Relaxed surfaces of BiGe3Th4 (Pm-3m)

Miller indices refer to the conventional cell with roughly a = 6.2 Å. A slab's termination, or an adsorbate's site, needn't be the most stable one. Unless it was free, the lattice is the bulk crystal's, which may come from another functional.

A (100) slab (3 Bi, 9 Ge and 12 Th atoms), relaxed in r2SCAN+rVV10 with the first 8 atoms held:
24
Lattice="6.1845 0 0 0 6.1845 0 0 0 31.0813" pbc="T T F"
Bi 0 0 13.995
Th 3.092 0 13.995
Th 0 3.092 13.995
Ge 3.092 3.092 13.995
Th 0 0 17.087
Ge 3.092 0 17.087
Ge 0 3.092 17.087
Th 3.092 3.092 17.087
Bi 0 0 7.315
Ge 3.092 3.092 7.924
Th 3.092 0 8.06
Th 0 3.092 8.06
Th 0 0 10.828
Ge 3.092 0 10.963
Ge 0 3.092 10.963
Th 3.092 3.092 10.958
Th 3.092 0 20.133
Th 0 3.092 20.133
Ge 3.092 3.092 20.131
Bi 0 0 20.249
Th 3.092 3.092 23.047
Ge 3.092 0 23.222
Ge 0 3.092 23.222
Th 0 0 23.333

A (100) slab (2 Bi, 6 Ge and 8 Th atoms), relaxed in RPBE with the first 8 atoms held:
16
Lattice="6.243 0 0 0 6.243 0 0 0 24.9845" pbc="T T F"
Ge 3.122 0 6.544
Ge 0 3.122 6.544
Th 0 0 6.557
Th 3.122 3.122 6.755
Bi 0 0 9.682
Th 3.122 0 9.682
Th 0 3.122 9.682
Ge 3.122 3.122 9.682
Ge 3.122 0 12.714
Ge 0 3.122 12.714
Th 3.122 3.122 12.761
Th 0 0 12.908
Th 3.122 0 15.649
Th 0 3.122 15.649
Ge 3.122 3.122 15.823
Bi 0 0 16.48

A (100) slab with N added as an adsorbate (2 Bi, 6 Ge, 1 N and 8 Th atoms), relaxed in RPBE with the first 8 atoms held:
17
Lattice="6.243 0 0 0 6.243 0 0 0 24.9845" pbc="T T F"
Bi 0 0 6.016
Ge 3.122 3.122 6.612
Th 3.122 0 6.775
Th 0 3.122 6.775
Th 0 0 9.682
Ge 3.122 0 9.682
Ge 0 3.122 9.682
Th 3.122 3.122 9.682
Th 6.227 3.129 12.714
Th 3.1 0.01 12.766
Ge 3.13 3.131 12.752
Bi 6.225 0.01 12.9
Ge 2.937 0.096 15.801
Th 3.324 3.197 15.835
Ge 0.202 2.803 15.936
Th 6.081 5.895 16.084
N 5.142 4.052 16.802

A (100) slab (2 Bi, 6 Ge and 8 Th atoms), relaxed in RPBE with the first 8 atoms held:
16
Lattice="6.243 0 0 0 6.243 0 0 0 24.9845" pbc="T T F"
Bi 0 0 6.016
Ge 3.122 3.122 6.612
Th 3.122 0 6.775
Th 0 3.122 6.775
Th 0 0 9.682
Ge 3.122 0 9.682
Ge 0 3.122 9.682
Th 3.122 3.122 9.682
Ge 3.119 3.118 12.733
Th 6.241 3.119 12.767
Bi 0 6.241 12.848
Th 3.121 6.242 12.767
Th 3.123 3.131 15.679
Th 0.002 0.01 15.947
Ge 3.125 0.011 15.92
Ge 0.002 3.135 15.92
